Relaxed structures from a DFT study of these cases:
- triethylaluminium adsorbed on a full inhibitor layer of (dimethylamino)trimethylsilane (bound by SiMe3(NMe2) → SiC5H14N* + ½ H2; 2.0 per nm²) on bare W(110)
- the reaction AlEt3 → AlEt2* + Et* (AlEt3 = triethylaluminium) at a full inhibitor layer of (dimethylamino)trimethylsilane (bound by SiMe3(NMe2) → SiC5H14N* + ½ H2; 2.0 per nm²) on bare W(110)
- the reaction AlEt3 → C6H14Al* + H* (by C-H scission; AlEt3 = triethylaluminium) at a full inhibitor layer of (dimethylamino)trimethylsilane (bound by SiMe3(NMe2) → SiC5H14N* + ½ H2; 2.0 per nm²) on bare W(110)
- the reaction [C5H14NSi]* + AlEt3 → Et* + [C5H14NSi]AlEt2* (AlEt3 = triethylaluminium) at a full inhibitor layer of (dimethylamino)trimethylsilane (bound by SiMe3(NMe2) → SiC5H14N* + ½ H2; 2.0 per nm²) on bare W(110)
- triethylaluminium adsorbed on a full inhibitor layer of (dimethylamino)trimethylsilane (bound by SiMe3(NMe2) → SiC5H14N* + ½ H2; 2.0 per nm²), less one molecule per cell, on bare W(110)
- the reaction AlEt3 → AlEt2* + Et* (AlEt3 = triethylaluminium) at a full inhibitor layer of (dimethylamino)trimethylsilane (bound by SiMe3(NMe2) → SiC5H14N* + ½ H2; 2.0 per nm²), less one molecule per cell, on bare W(110)

They can include metastable forms and reference structures, such as a clean host or a free molecule. Learned potentials proposed many of the starting structures, and made any amorphous part.

A slab (AlC21H57N3Si3W84), relaxed in r2SCAN+rVV10 with the first 42 atoms held:
169
Lattice="12.9382 0 0 -5.9863 11.47 0 0 0 27.5" pbc="T T F"
W 3.862 0.273 6
W 11.586 0.819 6
W 6.373 1.365 6
W 1.159 1.912 6
W 8.883 2.458 6
W 3.669 3.004 6
W -1.545 3.55 6
W 6.179 4.096 6
W 0.965 4.643 6
W 8.69 5.189 6
W 3.476 5.735 6
W -1.738 6.281 6
W 5.986 6.827 6
W 0.772 7.374 6
W 8.497 7.92 6
W 3.283 8.466 6
W -1.931 9.012 6
W 5.793 9.558 6
W 0.579 10.104 6
W -4.635 10.651 6
W 3.09 11.197 6
W 0 0 8.235
W 7.724 0.546 8.235
W 2.51 1.092 8.235
W 10.235 1.639 8.235
W 5.021 2.185 8.235
W -0.193 2.731 8.235
W 7.531 3.277 8.235
W 2.317 3.823 8.235
W 10.042 4.37 8.235
W 4.828 4.916 8.235
W -0.386 5.462 8.235
W 7.338 6.008 8.235
W 2.124 6.554 8.235
W -3.09 7.101 8.235
W 4.635 7.647 8.235
W -0.579 8.193 8.235
W 7.145 8.739 8.235
W 1.931 9.285 8.235
W -3.283 9.832 8.235
W 4.441 10.378 8.235
W -0.772 10.924 8.235
W -1.774 6.278 10.431
W 3.875 0.256 10.456
W 11.6 0.838 10.502
W 6.379 1.372 10.453
W 1.165 1.921 10.5
W 8.894 2.463 10.491
W 3.675 2.979 10.455
W -1.549 3.577 10.462
W 6.185 4.114 10.471
W 0.955 4.635 10.475
W 8.672 5.182 10.477
W 3.461 5.724 10.479
W 5.973 6.828 10.464
W 0.764 7.377 10.492
W 8.479 7.918 10.472
W 3.276 8.46 10.486
W -1.93 9.024 10.463
W 5.805 9.563 10.454
W 0.601 10.106 10.478
W -4.618 10.676 10.493
W 3.081 11.19 10.475
W 10.285 1.66 12.632
W 5.096 2.225 12.581
W 4.81 4.928 12.606
W -0.46 5.477 12.632
W -3.104 7.048 12.569
W 4.576 7.661 12.611
W -0.592 8.187 12.586
W 7.105 8.753 12.581
W 4.414 10.354 12.61
W -0.744 10.959 12.615
W 0.016 0.015 12.693
W 7.762 0.504 12.664
W 7.559 3.257 12.654
W 2.378 3.75 12.68
W 9.992 4.372 12.736
W 7.303 6.07 12.744
W 2.098 6.545 12.673
W -3.272 9.789 12.693
W 2.567 1.077 12.757
W -0.172 2.763 12.766
W 1.867 9.207 12.814
C 0.915 4.784 14.032
H 2.107 5.107 14.151
C 9.401 0.268 14.298
C -2.357 10.981 14.348
H 4.166 10.848 14.487
C 8.87 3.741 14.642
H -3.612 9.131 14.583
H -1.265 11.097 14.623
H 3.187 0.524 14.659
Si 0.983 1.637 14.724
H 7.841 3.239 14.689
H 6.353 11.028 14.723
H 10.012 1.104 14.751
H 5.008 5.728 15.013
H 0.673 4.722 15.095
N 7.102 6.027 15.12
H -2.861 7.118 15.143
H 9.469 2.998 15.179
N 1.94 9.361 15.228
C -2.983 9.886 15.183
H 5.948 4.243 15.317
H 6.075 7.863 15.307
H 2.704 7.405 15.438
H 7.836 8 15.37
H -0.148 9.614 15.431
C -0.024 0.175 15.467
H 6.144 0.873 15.479
C 5.879 5.306 15.549
H 0.409 7.931 15.513
H 3.936 8.67 15.458
H 3.793 2.505 15.634
H 2.814 3.968 15.583
H -1.356 3.696 15.7
C 6.989 7.391 15.683
H -2.236 9.262 15.671
Si 2.336 11.085 15.697
Si 8.586 5.186 15.775
C 2.933 8.411 15.8
C 0.634 8.961 15.81
H -3.695 10.263 15.913
C -2.999 6.451 16.001
H 12.119 0.607 16.083
H -2.046 5.935 16.137
H -5.473 10.899 16.051
C 3.025 3.077 16.167
C 6.861 0.631 16.26
N 1.805 2.262 16.378
H 7.279 1.575 16.628
H 5.699 5.437 16.623
C -1.284 3.367 16.739
H 1.575 5.649 16.73
H 3.076 0.59 16.761
H 11.159 2.391 16.807
H 6.948 7.364 16.782
H -3.192 7.061 16.89
H 2.895 8.413 16.895
H 0.66 9.008 16.908
H 6.358 0.149 17.104
H 3.419 3.39 17.137
H 4.381 10.516 17.063
C 2.265 1.143 17.243
C 3.43 11.028 17.224
H -1.885 4.051 17.351
H 1.45 0.47 17.49
H 9.643 0.588 17.518
H 7.354 3.819 17.485
C 8.136 4.581 17.499
Al 0.513 3.374 17.571
C 1.34 5.201 17.705
H 9.017 4.136 17.968
H -0.522 6.316 18.018
H 7.8 5.393 18.15
H 2.929 10.555 18.073
H 2.649 1.551 18.18
H 2.31 5.124 18.216
C 0.455 6.177 18.493
H 0.902 7.173 18.599
H 0.378 1.376 19.264
C 0.385 2.469 19.35
H 11.15 2.588 19.537
H 0.263 5.813 19.506
H 1.255 2.699 19.98
C -0.895 2.89 20.092
H -0.962 3.975 20.219
H -0.975 2.449 21.091

A slab (AlC16H43N2Si2W84), relaxed in r2SCAN+rVV10 with the first 42 atoms held:
148
Lattice="12.9382 0 0 -5.9863 11.47 0 0 0 25" pbc="T T F"
W 3.862 0.273 6
W 11.586 0.819 6
W 6.373 1.365 6
W 1.159 1.912 6
W 8.883 2.458 6
W 3.669 3.004 6
W -1.545 3.55 6
W 6.179 4.096 6
W 0.965 4.643 6
W 8.69 5.189 6
W 3.476 5.735 6
W -1.738 6.281 6
W 5.986 6.827 6
W 0.772 7.374 6
W 8.497 7.92 6
W 3.283 8.466 6
W -1.931 9.012 6
W 5.793 9.558 6
W 0.579 10.104 6
W -4.635 10.651 6
W 3.09 11.197 6
W 0 0 8.235
W 7.724 0.546 8.235
W 2.51 1.092 8.235
W 10.235 1.639 8.235
W 5.021 2.185 8.235
W -0.193 2.731 8.235
W 7.531 3.277 8.235
W 2.317 3.823 8.235
W 10.042 4.37 8.235
W 4.828 4.916 8.235
W -0.386 5.462 8.235
W 7.338 6.008 8.235
W 2.124 6.554 8.235
W -3.09 7.101 8.235
W 4.635 7.647 8.235
W -0.579 8.193 8.235
W 7.145 8.739 8.235
W 1.931 9.285 8.235
W -3.283 9.832 8.235
W 4.441 10.378 8.235
W -0.772 10.924 8.235
W -1.55 3.552 10.446
W 5.806 9.552 10.447
W 3.871 0.268 10.464
W 11.584 0.812 10.469
W 6.367 1.381 10.459
W 1.171 1.929 10.484
W 8.882 2.459 10.484
W 3.658 2.989 10.491
W 6.181 4.115 10.478
W 0.959 4.64 10.476
W 8.684 5.185 10.487
W 3.465 5.714 10.478
W -1.742 6.266 10.472
W 5.978 6.83 10.466
W 0.777 7.385 10.482
W 8.488 7.908 10.475
W 3.282 8.468 10.476
W -1.934 9.012 10.463
W 0.584 10.11 10.49
W -4.626 10.671 10.478
W 3.075 11.184 10.475
W 0.007 0.025 12.62
W 10.256 1.634 12.619
W 5.083 2.174 12.604
W -0.25 2.748 12.602
W 4.823 4.913 12.598
W -0.411 5.456 12.625
W 2.114 6.567 12.604
W -3.1 7.084 12.618
W 4.593 7.66 12.604
W -0.593 8.18 12.616
W 7.125 8.769 12.6
W -3.275 9.8 12.621
W 4.429 10.352 12.621
W -0.736 10.916 12.593
W 7.765 0.511 12.669
W 7.555 3.261 12.662
W 10.005 4.373 12.725
W 7.322 6.066 12.742
W 2.541 1.064 12.759
W 2.3 3.817 12.797
W 1.886 9.235 12.821
C 9.414 0.272 14.318
H 4.21 10.886 14.517
C 8.919 3.783 14.632
H 2.669 4.8 14.612
H 7.851 3.371 14.701
H 9.984 1.112 14.797
Al 1.278 2.225 14.84
H 3.866 0.763 14.972
H -3.169 10.001 14.983
C 2.788 0.712 15.147
N 7.271 6.153 15.129
H 9.467 3.005 15.175
H 5.168 5.969 15.188
H -2.619 7.208 15.163
N 1.907 9.348 15.212
C 2.243 4.012 15.306
H 6.355 8.053 15.268
H 8.128 8.09 15.289
H 6.038 4.441 15.397
H 2.672 7.395 15.441
H -0.203 9.592 15.393
H 5.929 0.502 15.46
H 0.374 7.925 15.506
H 3.904 8.661 15.464
C 7.254 7.544 15.641
C -3.589 10.793 15.638
H 1.38 4.543 15.724
Si 8.746 5.272 15.732
C 6.049 5.501 15.651
H -4.671 10.645 15.655
Si 2.286 11.079 15.663
C 2.897 8.405 15.797
C 0.591 8.96 15.789
H -1.419 3.415 15.886
H 12.348 0.985 16.049
H 2.708 1.387 16.02
H 4.162 3.221 15.975
H -1.844 5.902 16.036
C -2.776 6.47 15.961
C 6.753 0.567 16.169
H 7.032 1.623 16.235
C 0.019 1.848 16.349
C 3.308 3.774 16.377
H -3.189 10.576 16.638
H 5.975 5.617 16.74
H 7.229 7.558 16.74
C -0.894 3.006 16.755
H 3.686 4.713 16.797
H -2.922 7.019 16.898
H 2.851 8.419 16.892
H 0.612 9.03 16.886
H 4.324 10.606 17.069
H 6.42 0.24 17.16
H 0.599 1.51 17.219
H 2.904 3.198 17.215
H -0.323 3.831 17.194
C 3.344 11.063 17.218
H 9.497 0.633 17.518
H 11.292 2.711 17.497
H 7.636 3.87 17.511
C 8.392 4.658 17.478
H 9.321 4.24 17.879
H 2.853 10.56 18.056
H 8.081 5.457 18.156

A slab (AlC16H43N2Si2W84), relaxed in r2SCAN+rVV10 with the first 42 atoms held:
148
Lattice="12.9382 0 0 -5.9863 11.47 0 0 0 25" pbc="T T F"
W 3.862 0.273 6
W 11.586 0.819 6
W 6.373 1.365 6
W 1.159 1.912 6
W 8.883 2.458 6
W 3.669 3.004 6
W -1.545 3.55 6
W 6.179 4.096 6
W 0.965 4.643 6
W 8.69 5.189 6
W 3.476 5.735 6
W -1.738 6.281 6
W 5.986 6.827 6
W 0.772 7.374 6
W 8.497 7.92 6
W 3.283 8.466 6
W -1.931 9.012 6
W 5.793 9.558 6
W 0.579 10.104 6
W -4.635 10.651 6
W 3.09 11.197 6
W 0 0 8.235
W 7.724 0.546 8.235
W 2.51 1.092 8.235
W 10.235 1.639 8.235
W 5.021 2.185 8.235
W -0.193 2.731 8.235
W 7.531 3.277 8.235
W 2.317 3.823 8.235
W 10.042 4.37 8.235
W 4.828 4.916 8.235
W -0.386 5.462 8.235
W 7.338 6.008 8.235
W 2.124 6.554 8.235
W -3.09 7.101 8.235
W 4.635 7.647 8.235
W -0.579 8.193 8.235
W 7.145 8.739 8.235
W 1.931 9.285 8.235
W -3.283 9.832 8.235
W 4.441 10.378 8.235
W -0.772 10.924 8.235
W 5.808 9.545 10.44
W 3.874 0.279 10.481
W 11.582 0.816 10.468
W 6.375 1.374 10.456
W 1.173 1.928 10.488
W 8.881 2.457 10.49
W 3.659 2.986 10.494
W -1.541 3.547 10.462
W 6.18 4.109 10.485
W 0.956 4.645 10.458
W 8.684 5.18 10.491
W 3.47 5.716 10.473
W -1.744 6.268 10.474
W 5.98 6.823 10.467
W 0.776 7.391 10.476
W 8.488 7.905 10.472
W 3.284 8.467 10.471
W -1.932 9.019 10.466
W 0.582 10.113 10.49
W -4.624 10.671 10.473
W 3.074 11.182 10.472
W 12.929 0.009 12.592
W 10.265 1.639 12.618
W 5.077 2.16 12.64
W -0.232 2.741 12.615
W 4.823 4.912 12.612
W -0.427 5.459 12.597
W 2.115 6.578 12.589
W -3.1 7.086 12.623
W 4.601 7.657 12.598
W -0.599 8.19 12.615
W 7.135 8.764 12.6
W -3.264 9.795 12.6
W 4.425 10.341 12.608
W -0.753 10.924 12.637
W 7.758 0.51 12.684
W 7.552 3.255 12.675
W 9.986 4.383 12.734
W 7.321 6.067 12.744
W 2.519 1.079 12.796
W 2.275 3.821 12.751
W 1.889 9.237 12.81
C 9.44 0.239 14.301
H 1.81 4.965 14.419
H 1.525 0.342 14.452
H 4.305 10.899 14.468
C 8.888 3.788 14.648
H 7.848 3.313 14.721
H 9.994 1.102 14.767
Al 3.423 2.556 14.937
N 7.231 6.178 15.13
C 2.26 0.827 15.177
H 9.484 3.033 15.176
C 2.161 4.189 15.175
H 5.121 6.101 15.16
N 1.939 9.28 15.196
H 5.914 4.525 15.326
H -2.638 7.141 15.28
H 6.377 8.107 15.252
H 8.148 8.087 15.31
H 2.539 7.264 15.375
H 0.302 7.969 15.447
H 3.874 8.426 15.399
H -0.142 9.681 15.419
H 0.225 3.23 15.485
H 6.22 0.633 15.59
C 5.971 5.574 15.618
C 7.251 7.568 15.643
H 2.882 4.791 15.74
C 2.855 8.246 15.743
H -3.463 10.193 15.674
Si 2.45 10.961 15.699
H -1.965 11.102 15.672
H 1.528 1.346 15.809
Si 8.663 5.252 15.768
C 0.602 8.971 15.773
C -3.027 11.168 15.931
C 0.923 3.886 16.02
C -2.835 6.402 16.065
H -1.925 5.8 16.152
C 7.017 0.499 16.319
H 0.371 4.801 16.274
H 5.559 2.829 16.395
H 7.41 1.495 16.551
C 4.523 2.575 16.626
H 5.888 5.653 16.708
H 7.201 7.582 16.742
H 2.827 8.239 16.839
H 0.639 8.989 16.872
H 4.563 10.286 16.89
H 4.565 1.537 16.967
H 1.188 3.392 16.96
H -2.985 6.937 17.008
H -3.103 11.295 17.014
C 3.638 10.806 17.145
H 6.605 0.088 17.245
H 9.892 0.347 17.467
H 7.421 3.856 17.457
H 3.959 4.504 17.518
C 8.224 4.596 17.478
C 4.033 3.447 17.787
H 9.113 4.105 17.887
H 3.188 10.303 18.005
H 3.043 3.143 18.135
H 7.94 5.382 18.183
H 4.705 3.387 18.651

A slab (AlC16H43N2Si2W84), relaxed in r2SCAN+rVV10 with the first 42 atoms held:
148
Lattice="12.9382 0 0 -5.9863 11.47 0 0 0 25" pbc="T T F"
W 3.862 0.273 6
W 11.586 0.819 6
W 6.373 1.365 6
W 1.159 1.912 6
W 8.883 2.458 6
W 3.669 3.004 6
W -1.545 3.55 6
W 6.179 4.096 6
W 0.965 4.643 6
W 8.69 5.189 6
W 3.476 5.735 6
W -1.738 6.281 6
W 5.986 6.827 6
W 0.772 7.374 6
W 8.497 7.92 6
W 3.283 8.466 6
W -1.931 9.012 6
W 5.793 9.558 6
W 0.579 10.104 6
W -4.635 10.651 6
W 3.09 11.197 6
W 0 0 8.235
W 7.724 0.546 8.235
W 2.51 1.092 8.235
W 10.235 1.639 8.235
W 5.021 2.185 8.235
W -0.193 2.731 8.235
W 7.531 3.277 8.235
W 2.317 3.823 8.235
W 10.042 4.37 8.235
W 4.828 4.916 8.235
W -0.386 5.462 8.235
W 7.338 6.008 8.235
W 2.124 6.554 8.235
W -3.09 7.101 8.235
W 4.635 7.647 8.235
W -0.579 8.193 8.235
W 7.145 8.739 8.235
W 1.931 9.285 8.235
W -3.283 9.832 8.235
W 4.441 10.378 8.235
W -0.772 10.924 8.235
W -1.548 3.553 10.443
W 3.868 0.27 10.466
W 11.584 0.814 10.471
W 6.371 1.38 10.459
W 1.167 1.917 10.482
W 8.885 2.464 10.481
W 3.665 2.999 10.482
W 6.188 4.12 10.486
W 0.949 4.639 10.457
W 8.677 5.185 10.492
W 3.466 5.72 10.482
W -1.748 6.268 10.467
W 5.974 6.818 10.489
W 0.782 7.389 10.483
W 8.485 7.903 10.476
W 3.281 8.469 10.477
W -1.926 9.014 10.462
W 5.805 9.549 10.453
W 0.583 10.111 10.491
W -4.629 10.658 10.468
W 3.076 11.185 10.471
W 0.011 0.024 12.633
W 10.258 1.644 12.611
W 5.082 2.15 12.578
W -0.225 2.749 12.626
W -0.398 5.441 12.597
W 2.115 6.575 12.603
W -3.094 7.083 12.602
W 4.598 7.665 12.622
W -0.59 8.195 12.618
W 7.128 8.772 12.61
W -3.276 9.792 12.591
W 4.435 10.359 12.619
W -0.737 10.907 12.618
W 7.775 0.513 12.657
W 2.567 1.067 12.742
W 7.554 3.271 12.668
W 2.327 3.779 12.743
W 10.002 4.375 12.719
W 4.766 4.94 12.679
W 7.306 6.059 12.784
W 1.903 9.24 12.833
C 9.408 0.317 14.314
H 4.187 10.935 14.527
C 8.953 3.793 14.638
H 4.353 4.867 14.632
H 7.858 3.476 14.728
C 3.33 4.355 14.658
H -2.86 11.403 14.715
H 9.98 1.156 14.789
Al 1.043 1.928 14.775
H 2.107 6.135 15.039
H 9.468 2.986 15.173
H 3.586 3.44 15.198
N 7.478 6.271 15.237
H -2.323 7.093 15.158
N 2.057 9.395 15.225
H 5.728 0.172 15.312
C 2.457 0.559 15.341
H 8.516 8.133 15.251
H 6.748 8.254 15.311
H 3.275 7.674 15.373
H 4.158 9.177 15.538
H -0.053 9.298 15.46
C 2.488 5.247 15.569
H 5.402 6.331 15.555
Si 2.205 11.161 15.618
H 6.111 4.714 15.71
C 7.618 7.683 15.668
H 0.783 7.757 15.65
H -4.265 11.297 15.702
Si 8.913 5.28 15.755
C 3.227 8.674 15.798
H 6.627 1.556 15.885
H 1.599 4.71 15.904
C 6.265 5.772 15.923
C -2.51 6.357 15.948
C 0.841 8.825 15.866
C 6.537 0.47 15.98
H -1.627 5.71 15.976
H 4.129 1.705 16.128
H -0.788 3.026 16.149
C 0.068 2.41 16.448
H 11.999 0.477 16.498
C 3.277 1.133 16.499
H 3.033 5.605 16.454
H 7.642 7.756 16.766
H -2.576 6.892 16.903
H 3.141 8.608 16.889
H 6.256 0.237 17.013
H 6.344 5.916 17.007
H 0.875 8.966 16.955
H 3.674 0.34 17.142
H 2.687 1.802 17.133
H 0.67 3.033 17.121
C -0.41 1.152 17.18
H 4.113 10.966 17.273
C 3.088 11.333 17.27
H 9.108 0.928 17.525
C 8.619 4.636 17.502
H 0.429 0.586 17.595
H 7.805 3.91 17.562
H 9.535 4.13 17.823
H 11.847 1.374 18.008
H 2.537 10.83 18.07
H 8.423 5.431 18.227
